Relaxed point defects in InBr5Cs2 (P4/mmm)

Each is one defect in a periodic cell, named by the atoms that it adds and removes. Nearby atoms may have rearranged, and its site needn't be the most stable one. Unless it was free, the lattice is the bulk crystal's, which may come from another functional.

One Br vacancy (Br29Cs12In6, charge +1), relaxed in r2SCAN+rVV10:
47
Lattice="7.6173 7.6173 0 -7.6173 7.6173 0 0 0 16.3724" pbc="T T T"
Br -1.931 5.703 0.001
Br 1.793 5.653 0.001
Br -5.684 6.021 0.006
In -0.044 7.575 -0.001
In -0.283 14.94 -0.001
Br 0.14 0.144 2.635
Br 0.007 7.632 2.73
Cs 3.77 7.644 2.791
Cs 0.022 11.391 2.799
Cs -0.056 3.903 2.883
Cs -3.72 7.589 2.878
In 0.003 0.004 5.447
Br 5.756 5.759 5.352
Br 5.741 9.482 5.433
Br 1.867 13.364 5.43
Br 1.872 1.878 5.455
Br -1.873 5.753 5.505
Br 1.883 5.755 5.471
In 0.009 7.628 5.476
Br -1.862 9.506 5.478
Br 1.884 9.501 5.469
Cs 0.006 3.797 8.184
Cs -3.822 7.626 8.184
Br 0.009 7.626 8.184
Cs 3.818 7.617 8.185
Br 7.585 7.591 8.186
Cs 0.003 11.437 8.184
Br -1.869 5.746 10.86
Br 1.888 5.753 10.894
In -7.612 7.618 10.927
In 0.012 7.624 10.892
Br -5.742 9.49 10.912
Br -1.862 9.5 10.895
Br 1.884 9.499 10.902
Br 5.744 9.479 10.944
Br 1.868 13.359 10.931
Br 5.758 5.756 11.021
Cs -0.044 3.897 13.484
Cs -3.712 7.571 13.491
Br 0.012 7.619 13.639
Cs 3.771 7.642 13.582
Cs 0.021 11.384 13.571
Br -7.452 7.746 13.738
Br -1.559 1.939 16.359
Br 5.52 5.565 16.367
Br -1.939 9.439 16.366
Br 1.851 9.457 16.37

One Br vacancy (Br29Cs12In6, charge -1), loosely relaxed in r2SCAN+rVV10:
47
Lattice="7.6173 7.6173 0 -7.6173 7.6173 0 0 0 16.3724" pbc="T T T"
Br 1.827 5.611 0.006
Br -1.876 5.73 -0.001
In -7.44 7.759 -0.001
Br 1.747 9.413 0.004
Br 2.116 13.065 0.001
Cs 3.885 7.67 2.638
Cs -3.821 7.455 2.746
Br -0.022 7.617 2.73
Cs 0.007 11.506 2.651
Cs -0.133 3.804 2.751
Br 0.124 0.129 2.877
Br 5.716 5.74 5.432
Br 1.886 5.767 5.439
In 0.018 7.637 5.445
Br 1.888 9.503 5.448
In 0.011 0.014 5.473
Br -1.905 1.908 5.547
Br -5.71 5.718 5.548
Br -1.869 5.76 5.495
Br -1.868 9.489 5.457
Br -5.699 9.524 5.618
Cs -0.01 3.813 8.183
Br 7.532 7.532 8.185
Cs -3.804 7.598 8.185
Br 0.037 7.643 8.179
Cs 3.812 7.594 8.182
Cs -0.025 11.425 8.184
Br -1.905 1.905 10.825
Br -5.708 5.717 10.823
Br -5.699 9.521 10.756
In 0.011 0.011 10.898
Br 5.718 5.735 10.939
Br -1.863 5.754 10.88
Br 1.892 5.767 10.929
In 0.022 7.635 10.915
Br -1.866 9.486 10.924
Br 1.894 9.5 10.925
Br -7.491 7.741 13.494
Cs -0.127 3.799 13.618
Cs -3.818 7.449 13.616
Br -0.008 7.607 13.627
Cs 3.89 7.666 13.731
Cs 0.01 11.503 13.717
Br -2.121 2.131 16.369
In -0.061 7.562 16.366
Br -2.024 9.438 16.367
Br -1.827 13.397 16.371

One Cs vacancy (Br30Cs11In6, charge -1), relaxed in r2SCAN+rVV10:
47
Lattice="7.6173 7.6173 0 -7.6173 7.6173 0 0 0 16.3724" pbc="T T T"
In 0.006 0.029 0.011
In 0 7.589 0.014
Cs -3.814 7.631 2.734
Cs 3.806 7.614 2.72
Br -0.014 7.674 2.734
Cs 0.006 11.431 2.73
Br 0.003 15.195 2.725
In -0.008 0.029 5.447
In -0.005 7.585 5.449
Br -1.9 5.773 5.52
Br 1.885 5.767 5.516
Br -5.731 9.46 5.54
Br -1.863 9.504 5.477
Br 1.857 9.5 5.47
Br 5.719 9.462 5.519
Br -1.868 13.346 5.455
Br 1.852 13.346 5.473
Cs -0.009 3.803 8.118
Cs -3.816 7.608 8.179
Cs 3.799 7.609 8.175
Br -0.007 7.652 8.215
Cs -0.006 11.419 8.167
Br -0.031 15.175 8.204
Br -1.871 1.873 10.924
Br 1.87 1.873 10.896
Br -1.868 5.738 10.922
Br 1.872 5.737 10.908
In 0.002 7.618 10.917
Br -1.88 9.496 10.916
Br 1.883 9.498 10.904
Br -1.882 13.348 10.927
Br 1.881 13.348 10.899
In -0.001 15.229 10.912
Cs -3.8 7.613 13.644
Cs 3.817 7.607 13.648
Br 0.019 7.66 13.625
Br 0.024 15.185 13.614
Cs 0.012 3.807 13.711
Cs 0.008 11.424 13.658
Br -1.887 5.771 16.295
Br 1.893 5.773 16.309
Br -5.721 9.464 16.3
Br -1.86 9.504 16.341
Br 5.728 9.459 16.287
Br 1.859 9.507 16.355
Br -1.85 13.342 16.351
Br 1.869 13.35 16.359

One In vacancy (Br30Cs12In5, charge -3), loosely relaxed in r2SCAN+rVV10:
47
Lattice="7.6173 7.6173 0 -7.6173 7.6173 0 0 0 16.3724" pbc="T T T"
Cs 0.001 3.642 2.444
Cs -3.978 7.622 2.449
Cs 3.99 7.613 2.447
Cs 0.01 11.596 2.438
Br -7.61 7.62 2.723
Br 0.003 7.625 2.769
In -7.615 7.617 5.331
In 0.001 7.618 5.443
Br -1.888 1.891 5.505
Br 1.892 1.893 5.509
Br -5.724 5.726 5.509
Br -1.876 5.74 5.495
Br 1.879 5.74 5.495
Br -1.878 9.495 5.497
Br 1.88 9.495 5.497
Br -1.888 13.343 5.504
Br -0.001 0.001 8.184
Cs 0 3.784 8.184
Cs -3.834 7.618 8.185
Br 0.001 7.619 8.182
Cs 3.835 7.617 8.182
Cs 0.001 11.451 8.182
Br -1.892 1.891 10.861
Br 1.89 1.893 10.861
Br -5.726 5.725 10.86
Br -1.879 5.739 10.867
Br 1.879 5.739 10.866
In 0 7.616 10.919
Br -1.878 9.494 10.873
Br 1.879 9.494 10.872
Br -1.891 13.342 10.86
In 0 0 11.036
Br 0.002 0 13.643
Br 0.003 7.607 13.593
Cs 0.001 3.643 13.918
Cs -3.978 7.623 13.907
Cs 3.985 7.614 13.907
Cs 0.01 11.592 13.91
Br -2.12 2.126 16.366
Br 2.129 2.13 16.366
Br -5.486 5.495 16.362
Br -1.845 5.772 16.37
Br 1.851 5.769 16.371
In 0.005 7.619 16.367
Br -1.84 9.469 16.364
Br 1.853 9.466 16.364
Br -2.116 13.109 16.362

One In vacancy (Br30Cs12In5, charge -2, atomic moments summing to 0.7 μB), loosely relaxed in r2SCAN+rVV10:
47
Lattice="7.6173 7.6173 0 -7.6173 7.6173 0 0 0 16.3724" pbc="T T T"
Br -1.859 5.755 0
Br 1.869 5.756 -0.001
Cs -0.001 3.678 2.569
Cs -3.942 7.622 2.563
Cs 3.953 7.617 2.561
Cs 0.004 11.561 2.566
Br -7.612 7.619 2.715
Br 0.008 7.631 2.732
In -7.615 7.617 5.328
Br -1.872 5.744 5.45
In 0.001 7.619 5.44
Br -1.889 1.889 5.483
Br 1.891 1.89 5.485
Br -5.725 5.729 5.484
Br 1.876 5.746 5.454
Br 5.729 5.728 5.481
Br -1.875 9.492 5.455
Br 1.878 9.491 5.459
Br -0.001 0 8.183
Cs -0.001 3.779 8.182
Cs -3.837 7.618 8.182
Br -0.002 7.619 8.182
Cs 3.837 7.616 8.181
Cs 0 11.455 8.181
Br 1.89 1.89 10.878
Br -5.726 5.728 10.878
Br -1.875 5.743 10.907
Br 1.877 5.742 10.904
Br 5.728 5.727 10.88
In 0.002 7.616 10.922
Br -1.874 9.489 10.914
Br 1.876 9.49 10.911
Br 5.727 9.505 10.88
In 0.001 0 11.035
Br -7.614 7.617 13.649
Br 0.006 7.604 13.631
Cs -0.002 3.676 13.798
Cs -3.943 7.62 13.8
Cs 3.951 7.615 13.8
Cs 0.006 11.557 13.791
Br -2.013 2.038 16.368
Br 2.027 2.037 16.367
In 0.005 7.619 16.368
Br -1.855 9.487 16.362
Br 1.87 9.481 16.361
Br -2.014 13.199 16.368
Br 2.027 13.203 16.366

One interstitial Br atom (Br31Cs12In6, charge +1), loosely relaxed in r2SCAN+rVV10:
49
Lattice="7.6173 7.6173 0 -7.6173 7.6173 0 0 0 16.3724" pbc="T T T"
Br 5.768 5.879 0.007
In -0.073 7.707 0.107
Br -1.879 5.842 0.216
Br -2.001 9.581 0.175
Br 1.743 9.567 0.15
Br 5.435 9.752 0.196
Br -5.669 5.75 0.368
Br -7.172 7.237 2.493
Cs 0.122 3.907 2.796
Cs 3.741 7.542 2.788
Br 0.068 7.615 2.865
Cs -0.063 11.262 2.949
Cs -3.594 7.7 2.986
Br -1.771 1.786 5.11
In -7.549 7.559 5.445
Br -5.701 9.437 5.415
Br -1.823 13.346 5.374
Br -5.688 5.704 5.502
Br 1.946 5.695 5.547
Br -1.821 5.698 5.552
In 0.064 7.571 5.596
Br 1.944 9.446 5.588
Br -1.816 9.452 5.663
Cs -0.019 3.792 8.215
Cs -3.832 7.581 8.242
Cs 3.797 7.603 8.248
Br 7.509 7.682 8.163
Cs 0.041 11.451 8.242
Br 0.072 7.501 8.296
Br -1.926 9.545 10.805
In -0.07 0.071 10.926
Br 1.787 1.948 10.908
Br 5.659 5.841 10.947
Br -5.823 5.832 10.978
Br -1.958 5.82 11.033
In -0.049 7.659 11.007
Br 1.813 9.546 11.021
Br 5.683 9.544 11.004
Br 1.821 5.79 11.134
Cs -3.833 8.073 13.545
Cs -0.379 11.44 13.562
Cs -0.164 3.949 13.691
Br -0.179 7.776 13.745
Cs 3.684 7.766 13.685
Br -7.593 7.618 13.759
Br -4.746 4.822 14.763
Br 1.845 5.844 16.347
In -0.356 0.377 16.363
Br 1.714 1.937 16.361

One interstitial Br atom (Br31Cs12In6, charge -1), relaxed in r2SCAN+rVV10:
49
Lattice="7.6173 7.6173 0 -7.6173 7.6173 0 0 0 16.3724" pbc="T T T"
Cs 0.271 3.806 2.716
Cs 3.809 7.352 2.72
Br -0.005 7.623 2.719
Cs -3.808 7.873 2.726
Br -3.806 11.421 2.718
Cs -0.269 11.422 2.725
Br 0.005 15.225 2.719
Br -1.877 5.743 5.455
In -0.002 7.615 5.463
In 7.615 7.614 5.463
Br 1.872 9.488 5.461
Br 5.742 9.487 5.45
Br 1.87 13.356 5.46
Br 1.858 1.857 5.557
Br 1.858 5.753 5.552
Br 5.755 5.754 5.559
Br -1.861 9.476 5.569
Cs -0.017 3.804 8.164
Cs -3.809 7.596 8.173
Br 0.006 7.602 8.217
Cs 3.808 7.627 8.171
Br 7.613 7.617 8.216
Cs 0.016 11.422 8.17
Br -1.882 1.882 10.908
Br -1.879 5.729 10.912
Br 1.884 5.734 10.914
Br 5.736 5.735 10.91
In 0.002 7.614 10.904
In 7.617 7.616 10.904
Br -5.736 9.495 10.905
Br -1.879 9.494 10.907
Br 1.885 9.496 10.908
Br 1.883 13.349 10.905
Cs -0.005 3.807 13.647
Br -7.614 7.617 13.592
Cs -3.806 7.591 13.638
Br 0.004 7.616 13.592
Cs 3.811 7.635 13.647
Cs 0.017 11.424 13.646
Br 1.863 5.758 16.261
Br -5.751 9.472 16.255
Br -1.864 9.474 16.253
Br -1.855 13.369 16.256
Br -1.869 1.874 16.362
Br -5.738 5.743 16.356
Br -1.869 5.74 16.361
In -7.613 7.615 16.351
In -0.001 7.618 16.35
Br 1.87 9.497 16.363

One interstitial In atom (Br30Cs12In7, charge +3), relaxed in r2SCAN+rVV10:
49
Lattice="7.6173 7.6173 0 -7.6173 7.6173 0 0 0 16.3724" pbc="T T T"
In -3.788 11.396 0.039
Br 1.613 13.228 -0.001
In 0.009 15.224 0.015
Br -1.61 1.968 0.056
Br -1.969 5.992 0.062
In 0.003 7.628 0.082
Br 2.028 9.198 0.076
Br 1.605 5.035 0.26
Br -1.556 10.157 0.406
Br -0.048 15.129 2.638
Br 0.053 7.56 2.711
Cs 3.806 7.707 3.047
Cs -0.249 3.762 3.135
Cs -3.769 7.458 3.068
Cs 0.331 11.417 3.181
Br 1.843 1.86 5.391
Br -1.83 9.474 5.441
Br -1.84 13.338 5.441
Br 1.858 5.715 5.468
In 0 15.223 5.545
Br -1.883 5.746 5.593
Br -5.703 5.775 5.608
In 0.012 7.596 5.578
Br 1.912 9.442 5.623
Br 5.718 9.443 5.568
Cs 0.044 3.803 8.227
Br 7.606 7.615 8.219
Cs -3.813 7.669 8.236
Cs -0.065 11.426 8.228
Br -0.008 7.586 8.252
Cs 3.8 7.56 8.25
Br -1.857 1.921 10.847
In -0.011 0.019 10.894
Br -1.863 5.736 10.894
In -0.028 7.644 10.927
Br 1.804 9.552 10.863
Br 1.836 13.356 10.873
Br 1.861 1.874 10.995
Br 5.723 5.802 11.048
Br -1.903 9.489 11.029
Br 1.854 5.812 11.095
Cs -3.812 7.368 13.335
Cs 3.759 7.976 13.318
Cs -0.158 3.835 13.403
Cs 0.089 11.485 13.408
Br 0.049 0.098 13.758
Br -0.067 7.721 13.832
Br 5.12 5.938 15.937
Br -5.026 9.154 16.275

One interstitial In atom (Br30Cs12In7, charge +1), relaxed in r2SCAN+rVV10:
49
Lattice="7.6173 7.6173 0 -7.6173 7.6173 0 0 0 16.3724" pbc="T T T"
Br -1.841 1.854 0.021
Br 1.935 5.696 0.005
Br 5.691 5.695 0.012
Br -5.766 5.768 0.025
Br -1.843 5.766 0.036
In -7.612 7.619 0.025
In 0.002 7.618 0.025
Br 1.846 9.472 0.019
In -3.807 11.417 1.448
Br 0.023 0.023 2.716
Br -0.004 7.641 2.715
Cs -3.803 7.497 2.849
Cs 3.812 7.75 2.84
Cs -0.12 3.816 2.855
Cs 0.133 11.433 2.852
Br 5.751 5.75 5.404
Br 1.872 5.751 5.412
Br -5.745 9.483 5.439
Br -1.867 9.483 5.439
Br -1.871 1.872 5.507
Br -5.741 5.743 5.506
Br -1.871 5.744 5.505
In -7.615 7.616 5.487
In 0.002 7.617 5.488
Br 1.875 9.491 5.514
Cs 0.015 3.799 8.212
Cs -3.81 7.625 8.212
Br 0.006 7.597 8.198
Cs 3.807 7.588 8.206
Cs -0.018 11.416 8.209
Br -0.009 15.219 8.198
Br -1.87 5.741 10.934
In 0 7.609 10.925
Br -5.753 9.477 10.949
Br -1.869 9.476 10.949
Br 1.868 9.478 10.931
Br 5.744 9.477 10.93
Br -1.87 13.357 10.95
Br 1.867 13.359 10.928
In -0.003 15.227 10.923
Br 1.866 5.74 10.957
Cs -0.037 3.801 13.58
Cs -3.81 7.577 13.581
Cs 3.807 7.643 13.586
Cs 0.031 11.418 13.576
Br -0.001 7.607 13.698
Br -0.008 15.218 13.699
Br -5.682 9.543 16.345
Br -1.931 9.542 16.356

One interstitial In atom (Br30Cs12In7, charge +2, atomic moments summing to 0.7 μB), relaxed in r2SCAN+rVV10:
49
Lattice="7.6173 7.6173 0 -7.6173 7.6173 0 0 0 16.3724" pbc="T T T"
Br 1.518 5.268 0.029
In 0.007 15.22 0.021
Br -1.548 2.057 0.058
Br -2.069 6.055 0.051
In 0.005 7.613 0.072
Br -5.263 9.131 0.085
Br 2.082 9.166 0.109
In -3.804 11.419 0.111
Br -1.509 9.958 0.153
Br -0.017 15.114 2.696
Br 0.027 7.538 2.755
Cs -0.161 3.772 3.032
Cs -3.769 7.462 3.05
Cs 3.811 7.657 3.024
Cs 0.243 11.375 3.061
Br -5.761 9.468 5.429
Br 1.873 5.705 5.522
Br 5.729 9.448 5.528
Br -1.84 9.465 5.485
Br -1.845 13.316 5.475
In 0.002 15.209 5.507
Br -5.717 5.739 5.581
Br -1.869 5.718 5.604
In 0.016 7.586 5.565
Br 1.897 9.454 5.603
Cs 0.025 3.804 8.227
Cs -3.812 7.646 8.23
Cs 3.804 7.58 8.241
Br 7.601 7.621 8.207
Cs -0.037 11.424 8.229
Br -0.003 7.601 8.259
In -0.004 0.03 10.903
Br -1.878 1.908 10.856
Br 1.87 1.894 10.939
Br -5.757 5.763 10.882
Br -1.873 5.756 10.924
Br 1.842 9.539 10.898
Br 1.872 5.794 11.045
Br 5.728 5.797 10.988
In -0.01 7.644 10.958
Br -1.899 9.495 10.985
Cs -0.13 3.835 13.422
Cs -3.825 7.466 13.433
Cs 3.799 7.874 13.43
Cs 0.047 11.488 13.424
Br 0.031 0.097 13.71
Br -0.031 7.715 13.768
Br 5.281 6.076 16.264
Br 1.562 13.151 16.341

Br in place of one Cs atom (Br31Cs11In6, charge +2, atomic moments summing to 1.5 μB), relaxed in r2SCAN+rVV10:
48
Lattice="7.6173 7.6173 0 -7.6173 7.6173 0 0 0 16.3724" pbc="T T T"
Br -5.805 5.984 0.3
Br 5.808 5.981 0.293
Br -1.8 9.199 0.252
Br 1.8 9.199 0.252
Br -0.002 1.212 2.731
Br -0.001 3.798 2.733
Br 0.005 6.378 2.726
Cs 3.88 7.741 2.727
Cs -3.882 7.751 2.732
Cs -0.001 11.405 2.726
Br -5.81 5.991 5.162
Br 5.807 5.991 5.165
Br -1.798 9.213 5.203
Br 1.803 9.211 5.2
In -0.001 0.283 5.509
In 0.002 7.284 5.497
Br -1.959 5.562 5.719
Br 1.963 5.562 5.722
Br -1.953 2.019 5.753
Br 1.952 2.018 5.751
Cs 0.001 11.372 8.143
Br 0.002 7.739 8.176
Br 0.001 15.004 8.172
Cs -3.812 7.573 8.252
Cs 3.814 7.573 8.255
Cs 0.001 3.783 8.388
Br -1.878 5.749 10.911
Br 1.881 5.749 10.912
In 0.002 7.609 10.912
Br -5.742 9.393 10.916
Br 5.747 9.392 10.918
Br -1.882 9.484 10.917
Br 1.885 9.483 10.918
Br -1.878 13.27 10.915
Br 1.884 13.271 10.912
In 0.003 15.149 10.914
Cs 0.001 3.776 13.439
Cs -3.809 7.566 13.575
Cs 3.814 7.562 13.575
Br 0.001 7.719 13.648
Cs 0.003 11.363 13.68
Br 0.007 14.986 13.657
Br -1.951 2.005 16.08
Br 1.952 2.007 16.085
Br -1.962 5.548 16.11
Br 1.962 5.548 16.108
In 0.002 0.269 16.319
In -0.001 7.269 16.332

Br in place of one Cs atom (Br31Cs11In6, charge -2), relaxed in r2SCAN+rVV10:
48
Lattice="7.6173 7.6173 0 -7.6173 7.6173 0 0 0 16.3724" pbc="T T T"
In -0.026 7.467 0.022
Br 1.921 9.286 0.099
Br -1.815 9.433 0.094
Br -0.511 14.333 2.38
Cs -3.913 7.592 2.569
Br -0.084 7.121 2.72
Cs 3.659 7.228 2.659
Cs 0.243 11.07 2.652
Br 0.768 2.15 3.312
Br -5.753 6.227 5.322
Br -1.801 9.589 5.267
In 0.198 0.726 5.384
In -0.014 7.624 5.428
Br 1.933 9.479 5.378
Br 5.877 6.285 5.464
Br 1.84 5.799 5.67
Br -1.969 5.912 5.659
Br -1.865 2.252 6.014
Br 2.132 2.193 6.588
Cs -0.091 11.522 7.993
Cs 3.841 7.676 8.197
Br -0.046 7.839 8.224
Br -0.032 15.032 8.259
Cs -0.072 4.072 8.421
Cs -3.795 7.472 8.386
In 0.005 0.024 10.843
Br 1.894 9.598 10.835
Br -1.893 1.931 10.882
Br 1.878 1.934 10.884
Br -5.702 5.727 10.944
Br 5.707 5.751 10.943
In 0.007 7.729 10.941
Br -1.908 9.571 10.913
Br 1.87 5.847 10.956
Br -1.847 5.821 11.081
Br 0.057 0.07 13.505
Cs 3.79 7.705 13.527
Cs 0.05 11.472 13.456
Cs -3.832 7.689 13.61
Br 0.042 7.862 13.635
Cs -0.042 3.727 13.7
Br -2.037 13.159 15.704
Br 1.819 5.613 16.135
Br -1.977 5.724 16.109
Br 1.819 13.13 16.102
Br -5.812 9.224 16.232
Br 5.673 9.309 16.257
In -0.132 14.996 16.307

Br in place of one Cs atom (Br31Cs11In6, charge -4), relaxed in r2SCAN+rVV10:
48
Lattice="7.6173 7.6173 0 -7.6173 7.6173 0 0 0 16.3724" pbc="T T T"
In 0.005 0.089 0.008
In 0.002 7.529 0.012
Br 1.886 9.544 0.008
Br 1.887 13.306 -0.001
Br 0.099 3.791 2.724
Cs 3.784 7.566 2.723
Cs -3.835 7.66 2.727
Br -0.022 7.695 2.728
Cs 0.003 11.421 2.726
Br -0.014 15.141 2.723
In -0.006 0.084 5.437
In -0.006 7.525 5.443
Br 1.877 9.54 5.443
Br 1.877 13.304 5.445
Br -1.886 9.543 5.46
Br -1.887 13.302 5.451
Br -1.989 5.764 5.66
Br 1.975 5.764 5.67
Br -5.643 9.46 5.676
Br 5.628 9.459 5.657
Cs -0.008 3.803 8.086
Cs -0.005 11.42 8.148
Br -0.007 7.721 8.202
Br -0.015 15.114 8.198
Cs -3.813 7.609 8.253
Cs 3.802 7.612 8.25
Br -1.903 1.94 10.912
Br 1.903 1.939 10.901
Br -1.903 5.667 10.918
Br 1.906 5.669 10.912
In 0.001 7.627 10.913
Br -1.935 9.587 10.914
Br 1.936 9.588 10.906
Br -1.935 13.258 10.915
Br 1.934 13.257 10.903
In 0 15.217 10.907
Cs -3.801 7.608 13.566
Cs 3.817 7.62 13.567
Br 0.008 7.731 13.624
Br 0.01 15.12 13.618
Cs 0.011 3.807 13.73
Cs 0.005 11.424 13.675
Br 1.987 5.771 16.146
Br -5.627 9.46 16.141
Br -1.97 5.759 16.162
Br 5.646 9.471 16.159
Br -1.88 9.546 16.37
Br -1.876 13.304 16.365

Br in place of one Cs atom (Br31Cs11In6, charge +1, atomic moments summing to 0.7 μB), relaxed in r2SCAN+rVV10:
48
Lattice="7.6173 7.6173 0 -7.6173 7.6173 0 0 0 16.3724" pbc="T T T"
Br -5.81 5.942 0.318
Br 5.813 5.939 0.312
Br -1.795 9.246 0.27
Br 1.796 9.246 0.27
Br -0.002 1.214 2.732
Br -0.001 3.802 2.726
Br 0.004 6.384 2.732
Cs -3.87 7.727 2.731
Cs 3.868 7.718 2.727
Cs 0 11.396 2.724
Br -5.812 5.945 5.144
Br 5.811 5.946 5.145
Br -1.797 9.255 5.186
Br 1.8 9.253 5.183
In -0.001 0.243 5.507
In 0.001 7.319 5.505
Br -1.954 5.601 5.742
Br 1.956 5.6 5.744
Br -1.95 1.969 5.766
Br 1.949 1.969 5.765
Br 0.002 7.782 8.182
Cs 0.001 11.375 8.185
Br 0 14.971 8.174
Cs -3.809 7.575 8.267
Cs 3.812 7.575 8.27
Cs 0.001 3.778 8.364
Br -1.866 5.744 10.909
Br 1.868 5.744 10.91
In 0.001 7.615 10.915
Br -5.753 9.4 10.913
Br 5.758 9.399 10.916
Br -1.887 9.484 10.915
Br 1.89 9.483 10.916
Br -1.885 13.274 10.913
Br 1.89 13.275 10.911
In 0.003 15.144 10.914
Cs 0.001 3.775 13.466
Cs -3.808 7.57 13.562
Cs 3.813 7.566 13.561
Cs 0.002 11.367 13.642
Br 0.001 7.765 13.651
Br 0.006 14.966 13.659
Br -1.948 1.962 16.059
Br 1.949 1.965 16.063
Br -1.955 5.591 16.084
Br 1.957 5.591 16.082
In 0.001 0.238 16.323
In 0 7.306 16.331

Br in place of one Cs atom (Br31Cs11In6, charge -1, atomic moments summing to 0.8 μB), relaxed in r2SCAN+rVV10:
48
Lattice="7.6173 7.6173 0 -7.6173 7.6173 0 0 0 16.3724" pbc="T T T"
Br 1.773 1.798 0.177
Br -1.914 9.428 0.15
Br 1.798 9.449 0.211
Cs -3.713 7.21 2.514
Br 7.07 7.095 2.589
Br -0.075 6.934 2.66
Cs 3.582 7.33 2.663
Cs -0.105 11.255 2.703
Br 1.533 2.059 3.698
In 0.032 0.192 5.241
Br -1.933 9.357 5.236
Br -5.703 6.029 5.333
Br 1.799 9.449 5.262
In -0.059 7.504 5.355
Br 5.793 5.796 5.519
Br -1.801 1.945 5.552
Br -1.957 5.691 5.64
Br 1.853 5.74 5.624
Br 2.053 2.11 6.477
Cs -0.077 11.418 8.065
Cs 3.824 7.611 8.161
Br -0.029 7.733 8.174
Br -0.068 15.015 8.195
Cs -3.743 7.457 8.344
Cs -0.163 4.003 8.355
In 0.013 0.069 10.838
Br -1.889 1.946 10.843
Br 1.876 1.969 10.753
Br -1.897 9.621 10.833
Br 1.899 9.634 10.77
In 0.013 7.772 10.909
Br -5.702 5.809 10.974
Br 5.734 5.821 11.024
Br 1.863 5.876 10.965
Br -1.849 5.876 11.09
Cs 0.064 11.611 13.54
Br 0.128 0.234 13.572
Cs 0.01 3.842 13.606
Cs 3.806 7.8 13.559
Cs -3.821 7.853 13.637
Br 0.042 8.054 13.612
Br -1.93 5.747 15.962
Br 5.655 5.69 15.971
Br 1.871 5.763 16.028
Br 5.635 9.458 16.291
Br 1.773 13.322 16.273
In -0.038 7.546 16.357
In 7.494 7.603 16.355

Br in place of one In atom (Br31Cs12In5, charge -2), relaxed in r2SCAN+rVV10:
48
Lattice="7.6173 7.6173 0 -7.6173 7.6173 0 0 0 16.3724" pbc="T T T"
In 0.124 7.614 -0.001
Br 1.986 9.427 0.02
Br -1.756 9.463 0.024
Br -2.091 12.699 0.033
Cs -3.98 7.623 2.425
Cs 0.21 3.665 2.573
Cs 0.253 11.512 2.6
Br 0.013 7.474 2.765
Br -0.022 15.196 2.766
Cs 3.803 7.515 2.958
In -7.574 7.608 5.361
Br -1.844 9.494 5.427
Br 1.89 9.49 5.431
Br -1.853 1.889 5.513
Br -5.681 5.723 5.509
In -0.006 7.608 5.453
Br -5.689 9.503 5.474
Br -1.853 5.728 5.562
Br 1.885 5.717 5.555
Br -1.847 13.32 5.56
Cs 0.036 3.784 8.178
Br -7.551 7.637 8.175
Cs -3.792 7.647 8.179
Cs 3.875 7.64 8.172
Br 0.094 7.721 8.18
Cs 0.04 11.468 8.177
Br -1.863 1.908 10.816
Br -1.849 5.742 10.837
Br 1.881 5.748 10.839
Br -1.86 13.334 10.799
Br -5.693 5.739 10.854
In -0.012 7.633 10.907
Br -5.701 9.514 10.866
Br -1.865 9.51 10.896
Br 1.877 9.525 10.899
In -7.589 7.621 10.991
Cs 3.795 7.604 13.397
Br 0.001 7.611 13.597
Br 7.585 7.61 13.584
Cs 0.204 3.702 13.744
Cs 0.215 11.532 13.785
Cs -3.975 7.624 13.902
Br 2.094 2.095 16.342
Br -2.129 2.614 16.318
Br -1.781 5.802 16.34
Br 1.967 5.769 16.332
Br -5.489 5.49 16.355
Br 5.537 7.663 16.364

Br in place of one In atom (Br31Cs12In5, charge -1, atomic moments summing to 0.7 μB), relaxed in r2SCAN+rVV10:
48
Lattice="7.6173 7.6173 0 -7.6173 7.6173 0 0 0 16.3724" pbc="T T T"
Br -5.652 9.075 0.003
Br -1.798 9.378 0.035
Br 1.933 9.474 0.043
Br -2.071 12.606 0.018
Cs 0.122 3.627 2.68
Br 0.123 7.398 2.744
Cs 0.138 11.494 2.72
Cs -3.781 7.555 2.779
Br -0.007 15.174 2.804
Cs 3.837 7.534 2.999
Br -1.838 9.503 5.295
In -7.576 7.614 5.388
In 0.01 7.616 5.45
Br -1.847 1.906 5.513
Br -5.675 5.726 5.537
Br -1.841 5.727 5.497
Br -5.686 9.516 5.475
Br 1.881 9.504 5.455
Br 1.89 5.747 5.638
Br -1.843 13.324 5.589
Cs 0.01 3.812 8.179
Br -7.55 7.682 8.182
Cs -3.819 7.673 8.176
Cs 3.874 7.679 8.177
Br -0.116 7.802 8.172
Cs 0.043 11.508 8.186
Br -1.844 1.939 10.819
Br -5.673 5.756 10.839
Br 1.885 5.781 10.758
Br 1.896 9.544 10.847
Br -1.839 13.358 10.793
Br -1.833 5.772 10.902
In 0.016 7.663 10.893
Br -5.674 9.545 10.858
In -7.569 7.648 10.973
Br -1.836 9.551 11.002
Cs 3.843 7.622 13.354
Br 0.001 0.01 13.556
Cs 0.112 3.713 13.621
Cs -3.776 7.627 13.576
Br 0.128 7.61 13.61
Cs 0.139 11.54 13.663
Br -2.08 2.536 16.324
Br 1.942 5.654 16.313
Br -1.817 5.761 16.316
Br -5.657 6.134 16.351
In 0.114 7.564 16.366
Br 5.544 7.572 16.362
